Relaxed structures from a DFT study of Co substituting for Si at the coincidence interface of B20 CoSi(001) with Ta-terminated WC-type TaN(0001)

They can include metastable forms and reference structures, such as a clean host or a free molecule. Learned potentials proposed many of the starting structures, and made any amorphous part.

A slab (Co81N63Si79Ta84, net moment 5 μB), relaxed in r2SCAN with the first 74 atoms held:
307
Lattice="8.7644 0 0 -4.3822 17.5288 0 0 0 33.45" pbc="T T F"
N 7.292 2.448 13.733
N 1.429 2.474 13.706
N 4.379 2.505 13.719
N -0.018 4.941 13.67
N 2.913 4.954 13.697
N 5.825 4.983 13.695
N -1.473 7.415 13.727
N 1.437 7.44 13.696
N 0.001 9.927 13.716
N 5.828 0.007 13.765
N 4.38 7.473 13.751
N 2.921 9.933 13.775
N 5.842 9.959 13.778
N -1.463 12.439 13.833
N 1.44 12.474 13.785
N 0.008 15.025 13.794
N -1.473 17.503 13.765
N 4.363 17.49 13.776
N 4.381 12.469 13.867
N -2.93 14.991 13.857
N 2.909 14.967 13.851
Ta 2.89 1.722 15.095
Ta 7.297 4.138 15.067
Ta 2.886 6.648 15.109
Ta -1.422 9.074 15.103
Ta 0.023 1.628 15.238
Ta 1.437 4.118 15.25
Ta 4.364 4.226 15.189
Ta 0.008 6.552 15.202
Ta 2.894 11.606 15.223
Ta -1.439 14.159 15.224
Ta -0.01 16.723 15.237
Ta 2.881 16.682 15.194
Ta 5.803 1.726 15.277
Ta 5.821 6.644 15.283
Ta 1.441 9.048 15.258
Ta 4.381 9.159 15.267
Ta 0.008 11.543 15.253
Ta 1.414 14.095 15.29
Ta 5.857 11.592 15.386
Ta 4.412 14.145 15.418
Ta -2.922 16.674 15.365
Co 3.571 2.941 17.19
Co 7.95 3.071 17.195
Co 3.635 7.631 17.232
Co -0.873 7.708 17.216
Si 7.155 0.812 17.318
Si 2.756 5.24 17.264
Si 7.116 5.425 17.272
Si 2.671 0.666 17.35
Si 2.774 9.882 17.358
Si -1.777 9.964 17.398
Co 3.743 12.031 17.443
Co -0.918 12.128 17.419
Co -0.904 16.055 17.429
Co 3.705 16.214 17.409
Si 2.769 14.113 17.507
Si 1.381 12.011 17.594
Si -1.949 14.087 17.613
Si 1.373 16.198 17.593
Si 1.377 7.549 17.685
Si 1.378 2.992 17.815
Si 5.741 3.105 17.772
Co 0.522 5.383 17.993
Co 4.878 5.384 18.036
Si 5.742 7.591 17.963
Co 0.504 9.844 18.002
Co 4.888 0.867 18.053
Co 0.491 0.895 18.177
Co 0.541 14.1 18.211
Si -3.023 16.18 18.212
Co 4.858 9.792 18.264
Si 5.747 11.91 18.281
Co 4.791 14.097 18.467
Ta -0.011 1.605 6.521
Ta 2.911 1.606 6.519
Ta 5.832 1.606 6.52
Ta 1.45 4.12 6.5
Ta 4.372 4.12 6.501
Ta 7.293 4.12 6.5
Ta -0.01 6.638 6.503
Ta 2.912 6.639 6.505
Ta 5.832 6.639 6.506
Ta -1.471 9.15 6.527
Ta 1.452 9.15 6.526
Ta 4.373 9.15 6.531
Ta -0.01 16.633 6.549
Ta 5.833 11.65 6.559
Ta -0.009 11.65 6.553
Ta 2.914 11.65 6.557
Ta -1.471 14.141 6.567
Ta 1.452 14.141 6.565
Ta 4.373 14.141 6.571
Ta -2.932 16.632 6.553
Ta 2.912 16.632 6.551
N 1.449 2.449 7.983
N 4.372 2.449 7.983
N 7.293 2.448 7.983
N -0.011 4.961 7.968
N 2.911 4.962 7.969
N 5.832 4.962 7.97
N -1.471 7.473 7.981
N 1.451 7.473 7.98
N 4.373 7.474 7.984
N -0.009 9.979 8.008
N 2.914 9.98 8.012
N 5.833 9.98 8.014
N -1.471 12.477 8.037
N 1.453 12.477 8.035
N 4.374 12.478 8.041
N -2.932 14.971 8.042
N -0.01 14.971 8.037
N 2.914 14.971 8.04
N -1.472 17.47 8.013
N 1.451 17.47 8.013
N 4.372 17.469 8.016
Ta -0.011 1.618 9.41
Ta 2.91 1.619 9.406
Ta 5.832 1.619 9.409
Ta 1.45 4.126 9.386
Ta 4.371 4.127 9.386
Ta 7.293 4.126 9.384
Ta -0.01 6.635 9.389
Ta 2.912 6.636 9.391
Ta 5.832 6.636 9.394
Ta -1.47 9.142 9.415
Ta 1.452 9.142 9.416
Ta 4.373 9.143 9.423
Ta -0.009 11.644 9.446
Ta -2.932 16.642 9.449
Ta -0.01 16.644 9.441
Ta 2.912 16.643 9.445
Ta 2.914 11.645 9.453
Ta 5.834 11.645 9.458
Ta -1.471 14.144 9.465
Ta 1.452 14.144 9.46
Ta 4.374 14.143 9.473
N 7.291 2.449 10.849
N 1.445 2.458 10.848
N 4.374 2.459 10.848
N -0.008 4.959 10.83
N 2.909 4.96 10.833
N 5.829 4.967 10.833
N -1.474 7.462 10.847
N 1.449 7.468 10.844
N 4.375 7.471 10.854
N -0.005 9.97 10.874
N 2.915 9.971 10.885
N 5.831 9.977 10.888
N -1.473 12.474 10.918
N 1.453 12.477 10.909
N 4.378 12.478 10.93
N -2.933 14.976 10.931
N -0.009 14.978 10.913
N 2.916 14.972 10.923
N -1.475 17.476 10.885
N 1.45 17.483 10.885
N 4.374 17.475 10.892
Ta -0.015 1.62 12.31
Ta 2.909 1.627 12.287
Ta 5.83 1.631 12.315
Ta 1.448 4.129 12.283
Ta 4.371 4.137 12.278
Ta 7.288 4.126 12.259
Ta -0.012 6.624 12.279
Ta 2.912 6.63 12.274
Ta 5.829 6.634 12.3
Ta -1.472 9.128 12.297
Ta 1.456 9.131 12.315
Ta 4.377 9.137 12.333
Ta -0.007 11.636 12.345
Ta 2.91 16.648 12.345
Ta -0.01 16.66 12.341
Ta 2.917 11.637 12.357
Ta 5.835 11.64 12.387
Ta -1.467 14.144 12.375
Ta 1.453 14.145 12.37
Ta 4.375 14.142 12.411
Ta -2.934 16.648 12.371
Co 2.653 4.359 19.347
Co 7.027 4.379 19.32
Si 3.552 2.196 19.437
Si 7.91 2.224 19.432
Si 3.534 6.64 19.414
Si -0.828 6.657 19.397
Co -1.703 8.826 19.434
Co 2.611 8.777 19.385
Co 2.619 17.486 19.427
Si -0.797 11.053 19.539
Co -1.683 17.502 19.515
Si 3.514 11.027 19.581
Co 2.61 13.116 19.562
Si -0.811 15.351 19.626
Si 3.486 15.404 19.645
Co -1.707 13.166 19.661
Si 0.513 4.414 20.171
Si 4.901 4.426 20.191
Si 0.511 8.829 20.212
Si 0.512 0.041 20.336
Si 4.908 0.02 20.29
Co 1.409 2.174 20.322
Co 5.783 2.162 20.294
Co 1.391 6.551 20.298
Co 5.796 6.572 20.285
Si 4.909 8.813 20.308
Co 1.399 10.927 20.44
Si 0.523 13.178 20.378
Co 5.8 10.952 20.458
Si 4.899 13.186 20.497
Co -2.974 15.335 20.508
Co 1.391 15.298 20.49
Co 3.603 3.115 21.575
Co 7.961 3.117 21.559
Si 2.715 5.239 21.615
Si 7.09 5.242 21.609
Co -0.766 7.488 21.584
Co 3.586 7.478 21.583
Si 2.714 0.878 21.699
Si 7.079 0.876 21.688
Si -1.646 9.626 21.703
Si 2.71 9.598 21.712
Co 3.564 11.849 21.728
Co -0.767 11.876 21.742
Co -0.769 16.267 21.734
Co 3.57 16.279 21.721
Si -1.656 14.026 21.827
Si 2.704 14.005 21.811
Si 1.335 3.06 22.443
Si 5.724 3.061 22.447
Co 0.466 5.3 22.486
Co 4.849 5.293 22.497
Si 1.358 7.426 22.466
Si 5.723 7.416 22.462
Co 0.462 0.923 22.562
Co 4.853 0.925 22.563
Co 0.462 9.646 22.584
Co 4.858 9.66 22.586
Si 1.346 11.794 22.597
Si 5.734 11.809 22.593
Si -3.055 16.216 22.582
Si 1.339 16.212 22.584
Co 0.476 14.043 22.7
Co 4.847 14.055 22.668
Co 2.647 4.365 23.771
Co 7.035 4.371 23.774
Co -1.731 8.713 23.805
Co 2.661 8.725 23.844
Co 2.654 0.001 23.859
Co 7.037 0.008 23.87
Si 3.541 2.247 23.878
Si 7.92 2.245 23.875
Si -0.836 6.584 23.873
Si 3.548 6.598 23.876
Co -1.716 13.121 23.931
Co 2.639 13.118 23.936
Si -0.823 10.977 23.965
Si 3.55 10.962 23.96
Si -0.837 15.38 23.993
Si 3.539 15.381 23.984
Si 0.518 0.065 24.744
Si 4.904 0.075 24.742
Co 1.406 2.212 24.703
Co 5.789 2.22 24.703
Si 0.525 4.425 24.672
Si 4.91 4.433 24.674
Co 1.412 6.557 24.692
Co 5.787 6.574 24.698
Si 0.536 8.768 24.712
Si 4.908 8.792 24.734
Co 1.411 10.923 24.796
Co 5.814 10.922 24.768
Si 4.922 13.194 24.795
Co -2.973 15.363 24.799
Co 1.415 15.354 24.794
Si 0.57 13.168 24.898
Co 7.926 3.147 25.973
Co 3.543 3.154 25.973
Co -0.84 7.486 25.98
Co 3.544 7.495 26.005
Co -0.845 11.859 26.085
Co 3.605 11.882 26.053
Co -0.838 16.323 26.056
Co 3.54 16.301 26.061
Si 7.047 5.273 26.25
Si 2.668 0.938 26.283
Si 7.051 0.931 26.275
Si 2.665 5.277 26.262
Si -1.716 9.615 26.311
Si 2.676 9.637 26.302
Si -1.697 14.051 26.339
Si 2.666 14.035 26.366
Co 4.863 1.003 26.848
Co 0.475 5.321 26.811
Co 4.862 5.332 26.816
Co 0.47 9.681 26.834
Co 0.48 0.981 26.855
Si 1.303 3.14 26.865
Si 5.689 3.152 26.864
Si 1.302 7.465 26.872
Si 5.69 7.481 26.891
Co 4.872 9.692 26.885
Si 5.723 11.872 26.949
Co 4.879 14.111 26.914
Si -3.077 16.305 26.938
Si 1.31 16.344 26.937
Co 1.418 11.92 26.977
Co 0.463 14.187 26.957

A slab (Co81N63Si79Ta84, net moment 3 μB), relaxed in r2SCAN with the first 74 atoms held:
307
Lattice="8.7644 0 0 -4.3822 17.5288 0 0 0 33.45" pbc="T T F"
N 7.292 2.448 13.733
N 1.429 2.474 13.706
N 4.379 2.505 13.719
N -0.018 4.941 13.67
N 2.913 4.954 13.697
N 5.825 4.983 13.695
N -1.473 7.415 13.727
N 1.437 7.44 13.696
N 0.001 9.927 13.716
N 5.828 0.007 13.765
N 4.38 7.473 13.751
N 2.921 9.933 13.775
N 5.842 9.959 13.778
N -1.463 12.439 13.833
N 1.44 12.474 13.785
N 0.008 15.025 13.794
N -1.473 17.503 13.765
N 4.363 17.49 13.776
N 4.381 12.469 13.867
N -2.93 14.991 13.857
N 2.909 14.967 13.851
Ta 2.89 1.722 15.095
Ta 7.297 4.138 15.067
Ta 2.886 6.648 15.109
Ta -1.422 9.074 15.103
Ta 0.023 1.628 15.238
Ta 1.437 4.118 15.25
Ta 4.364 4.226 15.189
Ta 0.008 6.552 15.202
Ta 2.894 11.606 15.223
Ta -1.439 14.159 15.224
Ta -0.01 16.723 15.237
Ta 2.881 16.682 15.194
Ta 5.803 1.726 15.277
Ta 5.821 6.644 15.283
Ta 1.441 9.048 15.258
Ta 4.381 9.159 15.267
Ta 0.008 11.543 15.253
Ta 1.414 14.095 15.29
Ta 5.857 11.592 15.386
Ta 4.412 14.145 15.418
Ta -2.922 16.674 15.365
Co 3.571 2.941 17.19
Co 7.95 3.071 17.195
Co 3.635 7.631 17.232
Co -0.873 7.708 17.216
Si 7.155 0.812 17.318
Si 2.756 5.24 17.264
Si 7.116 5.425 17.272
Si 2.671 0.666 17.35
Si 2.774 9.882 17.358
Si -1.777 9.964 17.398
Co 3.743 12.031 17.443
Co -0.918 12.128 17.419
Co -0.904 16.055 17.429
Co 3.705 16.214 17.409
Si 2.769 14.113 17.507
Si 1.381 12.011 17.594
Si -1.949 14.087 17.613
Si 1.373 16.198 17.593
Si 1.377 7.549 17.685
Si 1.378 2.992 17.815
Si 5.741 3.105 17.772
Co 0.522 5.383 17.993
Co 4.878 5.384 18.036
Si 5.742 7.591 17.963
Co 0.504 9.844 18.002
Co 4.888 0.867 18.053
Co 0.491 0.895 18.177
Co 0.541 14.1 18.211
Si -3.023 16.18 18.212
Co 4.858 9.792 18.264
Si 5.747 11.91 18.281
Co 4.791 14.097 18.467
Ta -0.011 1.605 6.521
Ta 2.911 1.606 6.519
Ta 5.832 1.606 6.52
Ta 1.45 4.12 6.5
Ta 4.372 4.12 6.501
Ta 7.293 4.12 6.5
Ta -0.01 6.638 6.503
Ta 2.912 6.638 6.505
Ta 5.832 6.639 6.506
Ta 1.452 9.15 6.526
Ta -1.471 9.15 6.527
Ta 4.373 9.15 6.531
Ta -0.01 16.633 6.549
Ta 5.833 11.65 6.559
Ta -0.009 11.65 6.553
Ta 2.914 11.65 6.557
Ta -1.471 14.141 6.567
Ta 1.452 14.141 6.565
Ta 4.373 14.141 6.571
Ta -2.932 16.632 6.553
Ta 2.912 16.632 6.551
N 1.449 2.449 7.983
N 4.372 2.449 7.983
N 7.293 2.448 7.983
N -0.011 4.961 7.968
N 2.911 4.962 7.969
N 5.832 4.962 7.97
N -1.471 7.473 7.981
N 1.451 7.473 7.98
N 4.373 7.474 7.984
N -0.009 9.979 8.008
N 2.914 9.98 8.012
N 5.833 9.98 8.014
N -1.471 12.477 8.037
N 1.453 12.477 8.035
N 4.374 12.478 8.041
N -2.932 14.971 8.042
N -0.01 14.971 8.037
N 2.914 14.971 8.04
N -1.472 17.47 8.013
N 1.451 17.47 8.013
N 4.372 17.469 8.016
Ta -0.011 1.618 9.41
Ta 2.91 1.619 9.406
Ta 5.832 1.619 9.409
Ta 1.45 4.126 9.386
Ta 4.371 4.127 9.386
Ta 7.293 4.126 9.384
Ta -0.01 6.635 9.389
Ta 2.912 6.636 9.391
Ta 5.832 6.636 9.394
Ta -1.47 9.142 9.415
Ta 1.452 9.142 9.416
Ta 4.373 9.143 9.423
Ta -0.009 11.644 9.446
Ta -2.932 16.642 9.449
Ta -0.01 16.644 9.441
Ta 2.912 16.643 9.445
Ta 2.914 11.645 9.453
Ta 5.834 11.645 9.458
Ta -1.471 14.144 9.465
Ta 1.452 14.144 9.46
Ta 4.374 14.143 9.473
N 7.291 2.449 10.849
N 1.445 2.458 10.848
N 4.374 2.459 10.848
N -0.008 4.959 10.83
N 2.909 4.96 10.833
N 5.829 4.967 10.833
N -1.474 7.462 10.847
N 1.449 7.468 10.844
N 4.375 7.471 10.854
N -0.005 9.97 10.874
N 2.915 9.971 10.885
N 5.831 9.977 10.888
N -1.473 12.474 10.918
N 1.453 12.477 10.909
N 4.378 12.478 10.93
N -2.933 14.976 10.931
N -0.009 14.978 10.913
N 2.916 14.972 10.923
N -1.475 17.476 10.885
N 1.45 17.483 10.885
N 4.374 17.475 10.892
Ta -0.015 1.62 12.31
Ta 2.909 1.627 12.287
Ta 5.83 1.63 12.315
Ta 1.448 4.129 12.283
Ta 4.371 4.137 12.278
Ta 7.288 4.126 12.259
Ta -0.012 6.624 12.279
Ta 2.912 6.63 12.274
Ta 5.829 6.634 12.3
Ta -1.472 9.127 12.297
Ta 1.456 9.131 12.315
Ta 4.377 9.137 12.333
Ta -0.007 11.636 12.345
Ta 2.91 16.648 12.345
Ta -0.01 16.66 12.341
Ta 2.917 11.637 12.357
Ta 5.835 11.64 12.387
Ta -1.467 14.144 12.375
Ta 1.453 14.145 12.37
Ta 4.375 14.142 12.411
Ta -2.934 16.648 12.371
Co 2.654 4.354 19.347
Co 7.028 4.377 19.32
Si 3.552 2.195 19.44
Si 7.912 2.225 19.434
Si 3.535 6.639 19.415
Si -0.827 6.655 19.397
Co -1.706 8.826 19.431
Co 2.613 8.779 19.383
Co 2.622 17.49 19.429
Si -0.797 11.05 19.534
Co -1.686 17.502 19.519
Si 3.514 11.031 19.579
Co 2.608 13.117 19.561
Si -0.811 15.353 19.626
Si 3.49 15.408 19.644
Co -1.706 13.163 19.663
Si 0.516 4.415 20.172
Si 4.902 4.426 20.192
Si 0.511 8.825 20.213
Si 0.512 0.044 20.343
Si 4.909 0.025 20.293
Co 1.411 2.171 20.331
Co 5.785 2.163 20.298
Co 1.397 6.553 20.292
Co 5.794 6.57 20.282
Si 4.908 8.81 20.308
Co 1.397 10.926 20.434
Co 5.797 10.948 20.449
Si 0.522 13.185 20.379
Si 4.897 13.185 20.494
Co -2.973 15.338 20.513
Co 1.394 15.31 20.481
Co 3.605 3.114 21.579
Co 7.967 3.118 21.563
Si 2.714 5.239 21.616
Si 7.095 5.245 21.608
Co -0.772 7.483 21.574
Co 3.585 7.477 21.584
Si 2.712 0.876 21.714
Si 7.086 0.881 21.696
Si -1.646 9.62 21.698
Si 2.712 9.6 21.708
Co -0.77 11.857 21.725
Co 3.561 11.854 21.728
Co -0.774 16.27 21.734
Co 3.571 16.283 21.724
Si -1.657 14.023 21.823
Si 2.704 14.014 21.801
Si 5.73 3.065 22.449
Si 1.335 3.059 22.455
Co 0.467 5.299 22.485
Co 4.852 5.294 22.497
Si 1.351 7.43 22.457
Si 5.73 7.419 22.458
Co 0.464 0.917 22.582
Co 4.861 0.932 22.564
Co 0.47 9.667 22.571
Co 4.853 9.659 22.581
Si 1.343 11.805 22.582
Si 5.733 11.799 22.585
Si -3.058 16.217 22.596
Si 1.341 16.22 22.583
Co 4.839 14.049 22.665
Co 0.482 14.061 22.67
Co 2.654 4.371 23.774
Co 7.04 4.374 23.773
Co -1.729 8.723 23.808
Co 2.649 8.73 23.838
Co 7.043 0.005 23.88
Si 3.542 2.245 23.883
Si 7.932 2.245 23.889
Si -0.831 6.599 23.868
Si 3.547 6.601 23.867
Co -1.725 13.119 23.922
Co 2.637 13.124 23.921
Co -1.726 17.526 23.877
Si -0.831 10.971 23.961
Si 3.536 10.958 23.963
Si -0.848 15.379 23.984
Si 3.544 15.392 23.991
Si 4.919 0.088 24.739
Co 1.411 2.222 24.71
Co 5.798 2.225 24.709
Si 0.529 4.441 24.669
Si 4.914 4.434 24.672
Co 1.411 6.578 24.689
Co 5.794 6.575 24.694
Si 0.532 8.797 24.719
Si 4.916 8.787 24.721
Si 0.554 0.047 24.815
Co 5.8 10.922 24.763
Co 1.401 10.954 24.787
Si 0.517 13.188 24.805
Si 4.906 13.153 24.77
Co -3.001 15.327 24.784
Co 1.418 15.337 24.799
Co 3.55 3.152 25.975
Co 7.931 3.171 25.976
Co -0.833 7.507 25.981
Co 3.551 7.497 25.986
Co -0.747 16.324 26.036
Co -0.846 11.88 26.072
Co 3.547 11.873 26.059
Co 3.543 16.287 26.091
Si 2.673 5.287 26.241
Si 7.054 5.291 26.25
Si 2.681 0.927 26.297
Si 7.063 0.935 26.276
Si -1.711 9.629 26.309
Si 2.674 9.63 26.294
Si -1.697 14.078 26.288
Si 2.659 14.034 26.356
Co 4.866 5.334 26.812
Co 0.484 5.352 26.805
Co 4.887 0.998 26.868
Co 0.466 1.055 26.884
Si 1.322 3.188 26.861
Si 5.695 3.156 26.868
Si 1.315 7.495 26.873
Si 5.693 7.484 26.883
Co 0.483 9.699 26.867
Co 4.866 9.676 26.874
Si 5.685 11.848 26.93
Si 1.31 11.889 26.946
Co 0.481 14.117 26.921
Co 4.85 14.084 26.882
Si 1.351 16.307 26.944
Co -2.944 16.387 26.946

A slab (Co81N63Si79Ta84, net moment 1.3 μB), relaxed in r2SCAN with the first 74 atoms held:
307
Lattice="8.7644 0 0 -4.3822 17.5288 0 0 0 33.45" pbc="T T F"
N 7.292 2.448 13.733
N 1.429 2.474 13.706
N 4.379 2.505 13.719
N -0.018 4.941 13.67
N 2.913 4.954 13.697
N 5.825 4.983 13.695
N -1.473 7.415 13.727
N 1.437 7.44 13.696
N 0.001 9.927 13.716
N 5.828 0.007 13.765
N 4.38 7.473 13.751
N 2.921 9.933 13.775
N 5.842 9.959 13.778
N -1.463 12.439 13.833
N 1.44 12.474 13.785
N 0.008 15.025 13.794
N -1.473 17.503 13.765
N 4.363 17.49 13.776
N 4.381 12.469 13.867
N -2.93 14.991 13.857
N 2.909 14.967 13.851
Ta 2.89 1.722 15.095
Ta 7.297 4.138 15.067
Ta 2.886 6.648 15.109
Ta -1.422 9.074 15.103
Ta 0.023 1.628 15.238
Ta 1.437 4.118 15.25
Ta 4.364 4.226 15.189
Ta 0.008 6.552 15.202
Ta 2.894 11.606 15.223
Ta -1.439 14.159 15.224
Ta -0.01 16.723 15.237
Ta 2.881 16.682 15.194
Ta 5.803 1.726 15.277
Ta 5.821 6.644 15.283
Ta 1.441 9.048 15.258
Ta 4.381 9.159 15.267
Ta 0.008 11.543 15.253
Ta 1.414 14.095 15.29
Ta 5.857 11.592 15.386
Ta 4.412 14.145 15.418
Ta -2.922 16.674 15.365
Co 3.571 2.941 17.19
Co 7.95 3.071 17.195
Co 3.635 7.631 17.232
Co -0.873 7.708 17.216
Si 7.155 0.812 17.318
Si 2.756 5.24 17.264
Si 7.116 5.425 17.272
Si 2.671 0.666 17.35
Si 2.774 9.882 17.358
Si -1.777 9.964 17.398
Co 3.743 12.031 17.443
Co -0.918 12.128 17.419
Co -0.904 16.055 17.429
Co 3.705 16.214 17.409
Si 2.769 14.113 17.507
Si 1.381 12.011 17.594
Si -1.949 14.087 17.613
Si 1.373 16.198 17.593
Si 1.377 7.549 17.685
Si 1.378 2.992 17.815
Si 5.741 3.105 17.772
Co 0.522 5.383 17.993
Co 4.878 5.384 18.036
Si 5.742 7.591 17.963
Co 0.504 9.844 18.002
Co 4.888 0.867 18.053
Co 0.491 0.895 18.177
Co 0.541 14.1 18.211
Si -3.023 16.18 18.212
Co 4.858 9.792 18.264
Si 5.747 11.91 18.281
Co 4.791 14.097 18.467
Co 1.449 0.754 4.664
Ta -0.035 1.62 6.516
Ta 2.935 1.621 6.515
Ta 5.832 1.613 6.523
Ta 1.45 4.136 6.485
Ta 4.375 4.125 6.503
Ta 7.29 4.124 6.502
Ta -0.008 6.643 6.504
Ta 2.91 6.643 6.505
Ta 5.832 6.642 6.501
Ta -1.469 9.152 6.528
Ta 1.452 9.153 6.527
Ta 4.372 9.152 6.531
Ta 0 16.624 6.534
Ta 2.902 16.624 6.536
Ta 2.914 11.65 6.556
Ta 5.833 11.646 6.562
Ta -0.01 11.65 6.552
Ta -1.473 14.134 6.571
Ta 1.452 14.138 6.565
Ta 4.375 14.133 6.574
Ta -2.932 16.602 6.552
N 1.449 2.456 7.972
N 4.387 2.459 7.99
N 7.277 2.458 7.99
N -0.011 4.966 7.964
N 2.911 4.967 7.966
N 5.832 4.967 7.97
N -1.472 7.475 7.981
N 1.451 7.476 7.981
N 4.373 7.476 7.983
N -0.009 9.978 8.008
N 2.914 9.979 8.012
N 5.833 9.98 8.015
N -1.47 12.474 8.039
N 1.453 12.474 8.034
N 4.373 12.475 8.043
N -0.008 14.968 8.033
N 2.912 14.967 8.037
N -1.467 17.467 8.003
N 1.451 17.467 8.005
N 4.367 17.466 8.006
N -2.932 14.951 8.051
Ta -0.012 1.619 9.408
Ta 2.91 1.62 9.404
Ta 5.832 1.619 9.412
Ta 1.45 4.127 9.383
Ta 4.371 4.13 9.389
Ta 7.293 4.129 9.386
Ta -0.01 6.636 9.39
Ta 2.912 6.637 9.392
Ta 5.832 6.638 9.394
Ta -1.47 9.141 9.416
Ta 1.452 9.142 9.417
Ta 4.373 9.143 9.424
Ta -0.009 11.643 9.447
Ta -2.932 16.641 9.447
Ta -0.011 16.644 9.438
Ta 2.913 16.642 9.442
Ta 2.914 11.643 9.454
Ta 5.834 11.643 9.46
Ta -1.47 14.142 9.467
Ta 1.452 14.143 9.462
Ta 4.373 14.141 9.476
N 7.292 2.449 10.848
N 1.445 2.458 10.845
N 4.374 2.459 10.848
N -0.007 4.96 10.829
N 2.908 4.961 10.833
N 5.829 4.968 10.833
N -1.473 7.462 10.847
N 1.449 7.469 10.845
N 4.375 7.471 10.854
N -0.004 9.97 10.874
N 2.915 9.971 10.886
N 5.831 9.977 10.889
N -1.473 12.474 10.919
N 1.453 12.476 10.909
N 4.378 12.477 10.931
N -2.933 14.976 10.931
N -0.008 14.978 10.913
N 2.915 14.972 10.922
N -1.475 17.476 10.882
N 1.45 17.482 10.884
N 4.375 17.475 10.889
Ta -0.015 1.62 12.308
Ta 2.909 1.627 12.285
Ta 5.83 1.63 12.315
Ta 1.448 4.129 12.282
Ta 4.371 4.137 12.279
Ta 7.288 4.126 12.26
Ta -0.012 6.624 12.279
Ta 2.912 6.63 12.274
Ta 5.829 6.634 12.301
Ta -1.471 9.127 12.298
Ta 1.456 9.131 12.316
Ta 4.377 9.137 12.333
Ta -0.007 11.636 12.345
Ta 2.91 16.648 12.344
Ta -0.01 16.66 12.34
Ta 2.917 11.637 12.357
Ta 5.835 11.64 12.388
Ta -1.467 14.144 12.376
Ta 1.453 14.146 12.371
Ta 4.375 14.142 12.411
Ta -2.934 16.648 12.37
Co 2.655 4.354 19.347
Co 7.028 4.377 19.319
Si 3.552 2.195 19.44
Si 7.912 2.225 19.434
Si 3.536 6.638 19.414
Si -0.827 6.655 19.396
Co -1.706 8.826 19.43
Co 2.614 8.779 19.383
Co 2.62 17.49 19.429
Si -0.797 11.051 19.533
Co -1.686 17.5 19.519
Si 3.514 11.031 19.578
Co 2.607 13.118 19.561
Si -0.811 15.352 19.626
Si 3.49 15.409 19.645
Co -1.708 13.164 19.665
Si 0.515 4.414 20.171
Si 4.903 4.425 20.191
Si 0.512 8.824 20.212
Si 0.512 0.046 20.343
Si 4.908 0.025 20.294
Co 1.411 2.17 20.331
Co 5.784 2.162 20.297
Co 1.397 6.552 20.29
Co 5.795 6.569 20.282
Si 4.908 8.809 20.307
Co 1.398 10.926 20.434
Co 5.798 10.949 20.449
Si 0.522 13.186 20.382
Si 4.896 13.187 20.495
Co -2.977 15.338 20.519
Co 1.394 15.309 20.485
Co 3.608 3.114 21.58
Co 7.966 3.116 21.564
Si 2.715 5.237 21.613
Si 7.095 5.243 21.606
Co -0.771 7.482 21.573
Co 3.587 7.475 21.584
Si 2.71 0.876 21.713
Si 7.086 0.881 21.694
Si -1.646 9.619 21.697
Si 2.714 9.599 21.706
Co -0.771 11.855 21.724
Co 3.562 11.853 21.726
Co -0.774 16.271 21.732
Co 3.581 16.286 21.729
Si -1.657 14.025 21.828
Si 2.704 14.012 21.806
Si 1.333 3.055 22.452
Si 5.731 3.06 22.452
Co 0.468 5.298 22.483
Co 4.853 5.291 22.496
Si 1.353 7.428 22.456
Si 5.732 7.418 22.456
Co 0.458 0.909 22.597
Co 4.856 0.927 22.571
Co 0.471 9.666 22.569
Co 4.854 9.659 22.579
Si 1.344 11.806 22.582
Si 5.734 11.801 22.587
Si -3.056 16.209 22.615
Si 1.336 16.214 22.582
Co 0.478 14.059 22.668
Co 4.841 14.052 22.669
Co 2.652 4.365 23.767
Co 7.046 4.37 23.773
Co -1.726 8.721 23.806
Co 2.651 8.729 23.835
Co 2.657 0.001 23.873
Co 7.036 0.001 23.861
Si 3.547 2.244 23.886
Si 7.926 2.239 23.889
Si -0.828 6.597 23.866
Si 3.55 6.601 23.864
Co -1.72 13.122 23.924
Co 2.643 13.121 23.922
Si -0.831 10.969 23.956
Si 3.538 10.958 23.963
Si -0.848 15.391 23.999
Si 3.544 15.383 23.996
Co 1.408 2.219 24.713
Co 5.801 2.215 24.714
Si 0.529 4.441 24.67
Si 4.926 4.438 24.667
Co 1.415 6.573 24.686
Co 5.8 6.575 24.689
Si 0.534 8.793 24.716
Si 4.919 8.787 24.72
Si 0.574 0.012 24.841
Si 4.907 0.064 24.752
Co 1.402 10.946 24.782
Co 5.8 10.923 24.764
Si 0.525 13.189 24.806
Si 4.906 13.159 24.768
Co -2.982 15.336 24.847
Co 1.4 15.35 24.78
Co 3.566 3.175 25.965
Co 7.945 3.152 25.98
Co -0.829 7.502 25.979
Co 3.555 7.495 25.982
Co 3.498 16.283 26.036
Co -0.831 11.859 26.066
Co 3.55 11.869 26.059
Co -0.818 16.334 26.091
Si 2.71 0.983 26.242
Si 2.677 5.294 26.247
Si 7.06 5.284 26.245
Si 7.067 0.903 26.267
Si -1.707 9.624 26.312
Si 2.678 9.627 26.289
Si -1.677 14.024 26.27
Si 2.664 14.05 26.333
Co 0.487 5.346 26.805
Co 4.875 5.336 26.804
Co 0.503 1.033 26.897
Co 4.884 0.996 26.859
Si 1.339 3.189 26.873
Si 5.707 3.156 26.869
Si 1.319 7.489 26.872
Si 5.697 7.483 26.88
Co 0.49 9.688 26.865
Co 4.869 9.677 26.871
Si 5.685 11.846 26.936
Si 1.322 11.88 26.94
Co 0.486 14.1 26.921
Co 4.867 14.112 26.861
Si 1.32 16.3 26.948
